Relaxed structures from a DFT study of SiI4 adsorbed on amorphous HfO2 with 6.7 OH per nm²

They can include metastable forms and reference structures, such as a clean host or a free molecule. Learned potentials proposed many of the starting structures, and made any amorphous part.

A slab (H14Hf28I4O63Si), relaxed in r2SCAN+rVV10 with the first 49 atoms held:
110
Lattice="11.0452 0 0 -0.3012 10.8186 0 0 0 34" pbc="T T F"
H 3.936 6.808 5
O 4.146 7.473 5.655
H 0.503 1.544 6.021
H 2.618 3.776 6.006
O 1.034 0.885 6.479
O 1.971 3.436 6.627
H 6.892 8.544 6.691
O 1.544 9.102 6.869
O 9.528 8.735 7.066
Hf 3.057 7.979 7.209
H 4.377 10.627 7.22
O 2.018 6.307 7.3
O 4.565 9.685 7.311
O 6.901 8.257 7.61
Hf -0.088 9.996 7.559
O 10.165 4.413 7.75
Hf 2.333 1.742 7.914
O 4.261 1.958 7.916
Hf 1.026 4.792 7.981
H 6.879 6.044 7.958
O 9.872 0.572 8.287
O 6.962 5.309 8.578
O 7.571 2.533 8.751
Hf 8.725 8.243 8.782
O 1.72 0.124 8.932
Hf 5.617 9.168 9.042
O 1.548 3.061 9.13
Hf 8.717 4.309 9.109
O 3.958 7.954 9.117
Hf 5.618 2.347 9.356
O 9.403 6.454 9.389
O 10.53 9.066 9.431
O 5.564 0.263 9.567
Hf 8.797 1.012 9.78
O 7.66 9.826 9.836
O 0.983 5.385 9.872
O 5.046 4.194 9.951
O 6.887 7.56 9.973
O 9.74 2.813 10.215
Hf 6.206 5.764 10.69
O 1.466 8.172 10.661
Hf 0.733 10.249 10.7
Hf -0.152 6.857 10.828
Hf 0.517 3.438 10.92
O 7.726 4.499 10.956
O 4.279 2.079 11.061
O 6.846 1.814 11.203
Hf 3.387 7.977 11.179
O 5.192 9.052 11.168
O 9.956 0.174 11.258
O 0.981 1.479 11.335
O 4.177 6.12 11.329
Hf 5.166 0.305 11.647
O 10.3 5.042 11.583
O 2.8 10.186 11.556
Hf 4.016 3.996 11.76
O 9.398 8.119 11.82
Hf 7.379 8.681 11.774
O 2.079 3.885 12.162
O 6.786 6.844 12.478
O 6.697 10.447 12.527
Hf 7.483 3.116 12.594
O 5.777 4.255 12.571
O 0.45 9.916 12.731
O 0.413 6.867 12.899
Hf 10.775 1.063 12.98
O -0.085 3.153 13.208
O 8.847 1.724 13.292
O 3.024 8.133 13.25
O 4.431 0.203 13.536
Hf 10.252 5.152 13.567
O 8.288 4.724 13.707
H 5.766 4.88 13.79
Hf 10.158 8.615 13.775
Hf 2.257 10.114 13.761
O 7.864 8.717 13.936
O 6.516 1.876 14.023
O 3.211 5.253 13.971
O 1.553 1.244 14.058
Hf 7.896 0.148 14.191
O 3.889 2.922 14.221
Hf 1.845 3.322 14.151
Hf 7.48 6.587 14.38
Hf 1.916 6.835 14.373
O 9.598 10.517 14.369
O 9.499 6.838 14.552
O 5.845 5.333 14.73
O 0.776 5.045 14.802
O 0.989 8.638 14.854
Hf 4.905 1.418 15.096
Hf 4.177 4.766 15.691
O 3.108 10.775 15.68
O 6.58 0.127 15.825
H 6.321 8.432 15.999
O 6.363 7.466 16.052
O 2.437 3.591 16.214
O 2.976 6.476 16.165
O 5.168 3.004 16.519
H 2.697 10.59 16.529
H 1.759 4.076 16.701
H 6.376 10.492 16.679
H 6.046 3.197 16.883
H 3.194 7.091 16.891
I 8.306 5.071 17.092
O 5.212 5.711 17.432
Si 6.399 6.997 17.77
I 8.326 8.85 18.023
H 5.158 5.199 18.258
I 4.471 8.777 18.298
I 6.517 6.228 20.242

A slab (H14Hf28I4O63Si), relaxed in r2SCAN+rVV10 with the first 49 atoms held:
110
Lattice="11.0452 0 0 -0.3012 10.8186 0 0 0 34" pbc="T T F"
H 3.936 6.808 5
O 4.146 7.473 5.655
H 0.503 1.544 6.021
H 2.618 3.776 6.006
O 1.034 0.885 6.479
O 1.971 3.436 6.627
H 6.892 8.544 6.691
O 1.544 9.102 6.869
O 9.528 8.735 7.066
Hf 3.057 7.979 7.209
H 4.377 10.627 7.22
O 2.018 6.307 7.3
O 4.565 9.685 7.311
O 6.901 8.257 7.61
Hf -0.088 9.996 7.559
O 10.165 4.413 7.75
Hf 2.333 1.742 7.914
O 4.261 1.958 7.916
Hf 1.026 4.792 7.981
H 6.879 6.044 7.958
O 9.872 0.572 8.287
O 6.962 5.309 8.578
O 7.571 2.533 8.751
Hf 8.725 8.243 8.782
O 1.72 0.124 8.932
Hf 5.617 9.168 9.042
O 1.548 3.061 9.13
Hf 8.717 4.309 9.109
O 3.958 7.954 9.117
Hf 5.618 2.347 9.356
O 9.403 6.454 9.389
O 10.53 9.066 9.431
O 5.564 0.263 9.567
Hf 8.797 1.012 9.78
O 7.66 9.826 9.836
O 0.983 5.385 9.872
O 5.046 4.194 9.951
O 6.887 7.56 9.973
O 9.74 2.813 10.215
Hf 6.206 5.764 10.69
O 1.466 8.172 10.661
Hf 0.733 10.249 10.7
Hf -0.152 6.857 10.828
Hf 0.517 3.438 10.92
O 7.726 4.499 10.956
O 4.279 2.079 11.061
O 6.846 1.814 11.203
Hf 3.387 7.977 11.179
O 5.192 9.052 11.168
O 9.961 0.164 11.232
O 0.998 1.486 11.331
O 4.145 6.127 11.383
O 2.79 10.179 11.532
Hf 5.203 0.308 11.637
O 10.313 5.095 11.671
Hf 4.021 3.923 11.777
O 9.451 8.085 11.815
Hf 7.394 8.725 11.767
O 2.075 4.004 12.194
O 5.789 4.376 12.537
O 6.758 6.924 12.473
Hf 7.442 3.162 12.604
O 6.671 10.469 12.553
O 0.427 9.91 12.697
Hf 10.724 1.057 12.945
O -0.052 3.167 13.124
O 8.826 1.755 13.192
O 0.463 6.823 13.182
O 3.064 8.2 13.287
O 4.354 0.372 13.457
Hf 10.169 5.137 13.674
Hf 2.245 10.214 13.687
O 8.261 4.734 13.77
H 5.709 4.956 13.85
Hf 10.136 8.618 13.769
O 7.969 8.795 13.835
O 3.883 3.098 13.861
O 1.532 1.208 14.035
O 6.491 1.97 14.032
Hf 1.804 3.224 14.126
Hf 7.871 0.25 14.221
O 9.598 10.546 14.32
Hf 7.343 6.8 14.412
O 9.408 6.856 14.623
Hf 2 7.175 14.587
O 2.391 5.154 14.682
O 5.691 5.459 14.752
O 0.993 8.881 14.886
Hf 4.783 1.546 15.041
O -0.053 4.192 15.422
O 6.302 0.032 15.603
O 3.123 10.759 15.638
O 6.296 7.926 15.677
Hf 4.091 4.767 15.812
O 3.672 6.976 15.934
H 5.394 7.616 15.874
H 5.835 9.92 15.852
O 2.873 2.872 16.035
O 5.395 3.106 16.333
H 6.345 3.284 16.391
H 2.508 10.758 16.378
I 9.067 1.843 16.771
H 2.429 2.74 16.887
Si 10.415 4.263 16.939
H 3.51 7.109 16.878
I 0.564 6.728 17.323
I 8.201 5.366 17.486
O 4.057 5.16 17.729
H 4.334 4.538 18.404
I 0.68 3.308 18.841

A slab (H14Hf28I4O63Si), relaxed in r2SCAN+rVV10 with the first 49 atoms held:
110
Lattice="11.0452 0 0 -0.3012 10.8186 0 0 0 34" pbc="T T F"
H 3.936 6.808 5
O 4.146 7.473 5.655
H 0.503 1.544 6.021
H 2.618 3.776 6.006
O 1.034 0.885 6.479
O 1.971 3.436 6.627
H 6.892 8.544 6.691
O 1.544 9.102 6.869
O 9.528 8.735 7.066
Hf 3.057 7.979 7.209
H 4.377 10.627 7.22
O 2.018 6.307 7.3
O 4.565 9.685 7.311
O 6.901 8.257 7.61
Hf -0.088 9.996 7.559
O 10.165 4.413 7.75
Hf 2.333 1.742 7.914
O 4.261 1.958 7.916
Hf 1.026 4.792 7.981
H 6.879 6.044 7.958
O 9.872 0.572 8.287
O 6.962 5.309 8.578
O 7.571 2.533 8.751
Hf 8.725 8.243 8.782
O 1.72 0.124 8.932
Hf 5.617 9.168 9.042
O 1.548 3.061 9.13
Hf 8.717 4.309 9.109
O 3.958 7.954 9.117
Hf 5.618 2.347 9.356
O 9.403 6.454 9.389
O 10.53 9.066 9.431
O 5.564 0.263 9.567
Hf 8.797 1.012 9.78
O 7.66 9.826 9.836
O 0.983 5.385 9.872
O 5.046 4.194 9.951
O 6.887 7.56 9.973
O 9.74 2.813 10.215
Hf 6.206 5.764 10.69
O 1.466 8.172 10.661
Hf 0.733 10.249 10.7
Hf -0.152 6.857 10.828
Hf 0.517 3.438 10.92
O 7.726 4.499 10.956
O 4.279 2.079 11.061
O 6.846 1.814 11.203
Hf 3.387 7.977 11.179
O 5.192 9.052 11.168
O 9.974 0.162 11.246
O 0.989 1.482 11.339
O 4.173 6.113 11.328
O 2.799 10.175 11.545
Hf 5.16 0.3 11.634
O 10.295 5.038 11.594
Hf 4.023 4.003 11.766
O 9.404 8.092 11.8
Hf 7.38 8.692 11.756
O 2.085 3.877 12.165
O 6.738 6.879 12.471
O 6.691 10.455 12.506
Hf 7.48 3.125 12.602
O 5.773 4.245 12.602
O 0.454 9.902 12.726
O 0.397 6.868 12.916
Hf 10.79 1.064 12.979
O 8.853 1.715 13.219
O -0.076 3.154 13.228
O 3.021 8.114 13.244
O 4.422 0.168 13.519
Hf 10.236 5.15 13.58
O 8.292 4.682 13.827
Hf 10.162 8.594 13.756
Hf 2.249 10.087 13.755
H 5.787 4.878 13.903
O 7.931 8.751 13.862
O 3.205 5.209 14.015
O 1.566 1.227 14.074
O 6.562 1.872 14.093
Hf 7.916 0.141 14.159
Hf 1.859 3.327 14.165
O 3.895 2.868 14.291
Hf 7.44 6.677 14.386
Hf 1.933 6.804 14.376
O 9.631 10.519 14.362
O 9.475 6.83 14.623
O 0.752 5.048 14.822
O 5.876 5.316 14.826
O 0.99 8.621 14.86
Hf 4.917 1.334 15.079
O 3.113 10.677 15.7
O 6.188 10.698 15.688
Hf 4.195 4.684 15.799
H 6.075 9.788 16.009
O 6.753 7.531 16.062
O 2.372 3.588 16.246
O 2.974 6.472 16.164
H 2.491 10.735 16.432
I 9.08 2.416 16.636
O 5.074 2.819 16.602
H 6.148 7.013 16.62
H 1.695 4.134 16.663
H 3.168 6.931 16.985
H 5.724 2.856 17.306
O 4.938 5.55 17.478
I 8.852 9.367 17.668
H 5.574 5.15 18.073
Si 9.846 0.777 18.322
I 1.223 0.987 18.547
I 8.804 1.384 20.45

A slab (H14Hf28I4O63Si), relaxed in r2SCAN+rVV10 with the first 49 atoms held:
110
Lattice="11.0452 0 0 -0.3012 10.8186 0 0 0 34" pbc="T T F"
H 3.936 6.808 5
O 4.146 7.473 5.655
H 0.503 1.544 6.021
H 2.618 3.776 6.006
O 1.034 0.885 6.479
O 1.971 3.436 6.627
H 6.892 8.544 6.691
O 1.544 9.102 6.869
O 9.528 8.735 7.066
Hf 3.057 7.979 7.209
H 4.377 10.627 7.22
O 2.018 6.307 7.3
O 4.565 9.685 7.311
O 6.901 8.257 7.61
Hf -0.088 9.996 7.559
O 10.165 4.413 7.75
Hf 2.333 1.742 7.914
O 4.261 1.958 7.916
Hf 1.026 4.792 7.981
H 6.879 6.044 7.958
O 9.872 0.572 8.287
O 6.962 5.309 8.578
O 7.571 2.533 8.751
Hf 8.725 8.243 8.782
O 1.72 0.124 8.932
Hf 5.617 9.168 9.042
O 1.548 3.061 9.13
Hf 8.717 4.309 9.109
O 3.958 7.954 9.117
Hf 5.618 2.347 9.356
O 9.403 6.454 9.389
O 10.53 9.066 9.431
O 5.564 0.263 9.567
Hf 8.797 1.012 9.78
O 7.66 9.826 9.836
O 0.983 5.385 9.872
O 5.046 4.194 9.951
O 6.887 7.56 9.973
O 9.74 2.813 10.215
Hf 6.206 5.764 10.69
O 1.466 8.172 10.661
Hf 0.733 10.249 10.7
Hf -0.152 6.857 10.828
Hf 0.517 3.438 10.92
O 7.726 4.499 10.956
O 4.279 2.079 11.061
O 6.846 1.814 11.203
Hf 3.387 7.977 11.179
O 5.192 9.052 11.168
O 9.955 0.175 11.252
O 0.986 1.478 11.326
O 4.18 6.116 11.336
Hf 5.181 0.306 11.646
O 10.279 5.039 11.574
O 2.792 10.178 11.553
Hf 4.028 3.996 11.772
O 9.403 8.111 11.813
Hf 7.39 8.672 11.767
O 2.086 3.89 12.146
O 6.789 6.84 12.493
O 6.716 10.445 12.502
Hf 7.458 3.131 12.605
O 5.768 4.28 12.624
O 0.442 9.899 12.723
O 0.404 6.857 12.898
Hf 10.769 1.068 12.962
O -0.085 3.154 13.185
O 3.019 8.102 13.241
O 8.841 1.75 13.3
O 4.445 0.1 13.534
Hf 10.222 5.147 13.554
Hf 2.243 10.081 13.748
O 8.264 4.704 13.825
Hf 10.155 8.613 13.783
H 5.722 4.961 13.918
O 7.89 8.727 13.903
O 1.553 1.226 14.048
O 6.485 1.839 13.971
O 3.175 5.193 14.015
Hf 1.825 3.315 14.133
Hf 7.898 0.149 14.168
O 3.881 2.885 14.231
O 9.603 10.538 14.313
Hf 7.458 6.637 14.423
Hf 1.914 6.806 14.361
O 9.481 6.821 14.541
O 0.73 5.035 14.804
O 5.794 5.402 14.849
O 0.995 8.622 14.848
Hf 4.89 1.356 15.057
O 3.101 10.709 15.69
O 6.566 0.076 15.79
Hf 4.125 4.653 15.761
H 6.004 8.608 16.01
O 3.032 6.505 16.117
O 6.5 7.783 16.088
O 2.346 3.506 16.193
O 5.122 2.85 16.495
H 2.552 10.713 16.479
H 1.707 3.975 16.74
O 7.862 6.128 16.665
H 6.319 10.541 16.698
H 3.054 6.894 16.998
H 8.476 5.532 17.105
I 9.341 9.11 17.246
H 5.4 2.938 17.414
Si 7.41 7.52 17.563
I 4.548 5.2 18.583
I 5.725 9.143 18.753
I 8.157 6.417 19.743

A slab (H14Hf28I4O63Si), relaxed in r2SCAN+rVV10 with the first 49 atoms held:
110
Lattice="11.0452 0 0 -0.3012 10.8186 0 0 0 34" pbc="T T F"
H 3.936 6.808 5
O 4.146 7.473 5.655
H 0.503 1.544 6.021
H 2.618 3.776 6.006
O 1.034 0.885 6.479
O 1.971 3.436 6.627
H 6.892 8.544 6.691
O 1.544 9.102 6.869
O 9.528 8.735 7.066
Hf 3.057 7.979 7.209
H 4.377 10.627 7.22
O 2.018 6.307 7.3
O 4.565 9.685 7.311
O 6.901 8.257 7.61
Hf -0.088 9.996 7.559
O 10.165 4.413 7.75
Hf 2.333 1.742 7.914
O 4.261 1.958 7.916
Hf 1.026 4.792 7.981
H 6.879 6.044 7.958
O 9.872 0.572 8.287
O 6.962 5.309 8.578
O 7.571 2.533 8.751
Hf 8.725 8.243 8.782
O 1.72 0.124 8.932
Hf 5.617 9.168 9.042
O 1.548 3.061 9.13
Hf 8.717 4.309 9.109
O 3.958 7.954 9.117
Hf 5.618 2.347 9.356
O 9.403 6.454 9.389
O 10.53 9.066 9.431
O 5.564 0.263 9.567
Hf 8.797 1.012 9.78
O 7.66 9.826 9.836
O 0.983 5.385 9.872
O 5.046 4.194 9.951
O 6.887 7.56 9.973
O 9.74 2.813 10.215
Hf 6.206 5.764 10.69
O 1.466 8.172 10.661
Hf 0.733 10.249 10.7
Hf -0.152 6.857 10.828
Hf 0.517 3.438 10.92
O 7.726 4.499 10.956
O 4.279 2.079 11.061
O 6.846 1.814 11.203
Hf 3.387 7.977 11.179
O 5.192 9.052 11.168
O 9.989 0.153 11.22
O 0.995 1.479 11.337
O 4.172 6.116 11.323
O 10.292 5.041 11.588
O 2.789 10.162 11.551
Hf 5.215 0.311 11.652
Hf 4.02 3.999 11.768
O 9.399 8.101 11.836
Hf 7.373 8.689 11.792
O 2.081 3.874 12.164
O 6.779 6.861 12.469
Hf 7.46 3.134 12.595
O 5.766 4.305 12.611
O 6.707 10.435 12.594
O 0.446 9.888 12.723
Hf 10.756 1.053 12.95
O 0.424 6.843 12.902
O 8.824 1.715 13.152
O 10.952 3.138 13.178
O 3.023 8.111 13.256
O 4.385 0.185 13.499
Hf 10.259 5.117 13.572
Hf 2.243 10.081 13.728
O 8.277 4.75 13.757
H 5.738 5.081 13.813
Hf 10.162 8.596 13.768
O 3.226 5.247 13.95
O 6.481 1.872 14
O 7.901 8.669 13.976
O 1.535 1.216 14.063
Hf 1.817 3.27 14.131
O 3.874 2.914 14.2
Hf 7.929 0.236 14.269
O 9.604 10.506 14.299
Hf 7.545 6.622 14.383
Hf 1.911 6.81 14.366
O 9.562 6.802 14.613
O 0.796 5.006 14.784
O 5.818 5.506 14.765
O 0.991 8.608 14.861
Hf 4.874 1.354 15.052
Hf 4.173 4.654 15.621
O 3.066 10.728 15.692
O 6.069 10.756 15.677
O 2.435 3.525 16.208
O 3.007 6.394 16.164
H 6.04 10.061 16.339
H 2.425 10.81 16.406
I 8.843 2.32 16.497
O 5.208 2.927 16.464
O 7.411 6.794 16.514
H 6.153 2.985 16.702
H 1.733 3.982 16.687
H 3.079 6.856 17.003
H 6.043 6.053 17.09
O 5.227 5.554 17.39
I 8.87 9.613 17.593
Si 8.386 7.217 17.719
I 10.521 6.016 17.894
H 5.515 5.022 18.142
I 7.237 6.792 19.876

A slab (H14Hf28I4O63Si), relaxed in r2SCAN+rVV10 with the first 49 atoms held:
110
Lattice="11.0452 0 0 -0.3012 10.8186 0 0 0 34" pbc="T T F"
H 3.936 6.808 5
O 4.146 7.473 5.655
H 0.503 1.544 6.021
H 2.618 3.776 6.006
O 1.034 0.885 6.479
O 1.971 3.436 6.627
H 6.892 8.544 6.691
O 1.544 9.102 6.869
O 9.528 8.735 7.066
Hf 3.057 7.979 7.209
H 4.377 10.627 7.22
O 2.018 6.307 7.3
O 4.565 9.685 7.311
O 6.901 8.257 7.61
Hf -0.088 9.996 7.559
O 10.165 4.413 7.75
Hf 2.333 1.742 7.914
O 4.261 1.958 7.916
Hf 1.026 4.792 7.981
H 6.879 6.044 7.958
O 9.872 0.572 8.287
O 6.962 5.309 8.578
O 7.571 2.533 8.751
Hf 8.725 8.243 8.782
O 1.72 0.124 8.932
Hf 5.617 9.168 9.042
O 1.548 3.061 9.13
Hf 8.717 4.309 9.109
O 3.958 7.954 9.117
Hf 5.618 2.347 9.356
O 9.403 6.454 9.389
O 10.53 9.066 9.431
O 5.564 0.263 9.567
Hf 8.797 1.012 9.78
O 7.66 9.826 9.836
O 0.983 5.385 9.872
O 5.046 4.194 9.951
O 6.887 7.56 9.973
O 9.74 2.813 10.215
Hf 6.206 5.764 10.69
O 1.466 8.172 10.661
Hf 0.733 10.249 10.7
Hf -0.152 6.857 10.828
Hf 0.517 3.438 10.92
O 7.726 4.499 10.956
O 4.279 2.079 11.061
O 6.846 1.814 11.203
Hf 3.387 7.977 11.179
O 5.192 9.052 11.168
O 9.946 0.167 11.26
O 0.97 1.472 11.333
O 4.173 6.115 11.323
O 2.796 10.176 11.544
Hf 5.16 0.303 11.637
O 10.291 5.036 11.58
Hf 4.021 4.009 11.766
O 9.399 8.11 11.839
Hf 7.378 8.669 11.772
O 2.086 3.847 12.157
O 6.775 6.847 12.459
O 6.691 10.431 12.534
Hf 7.458 3.115 12.613
O 5.767 4.263 12.617
O 0.442 9.908 12.73
O 0.424 6.858 12.883
Hf 10.759 1.052 12.976
O 10.954 3.139 13.204
O 3.06 8.129 13.242
O 8.836 1.721 13.293
O 4.396 0.255 13.502
Hf 10.262 5.131 13.56
O 8.279 4.726 13.781
H 5.717 5.048 13.839
Hf 10.18 8.605 13.788
Hf 2.258 10.106 13.756
O 3.237 5.219 13.93
O 7.866 8.684 13.961
O 1.548 1.223 14.056
O 6.532 1.862 14.07
Hf 1.845 3.288 14.145
Hf 7.874 0.137 14.193
O 3.887 2.904 14.292
Hf 1.949 6.81 14.339
Hf 7.525 6.607 14.38
O 9.587 10.504 14.366
O 9.544 6.805 14.57
O 0.807 5.043 14.747
O 5.803 5.489 14.769
O 1.03 8.621 14.821
Hf 4.902 1.352 15.121
Hf 4.139 4.699 15.684
O 3.108 10.734 15.676
O 6.518 0.016 15.793
O 2.358 3.616 16.217
O 2.945 6.418 16.158
H 5.999 10.094 16.394
O 5.105 2.945 16.526
O 7.455 6.714 16.487
H 3.069 10.222 16.504
H 1.676 4.152 16.643
H 3.198 7.117 16.805
H 6.091 5.931 17.068
H 5.618 3.028 17.334
I 9.676 4.416 17.426
O 5.222 5.571 17.401
I 10.143 8.467 17.545
Si 8.55 6.622 17.655
H 4.851 6.358 17.868
I 4.393 8.789 18.122
I 7.579 6.624 19.888
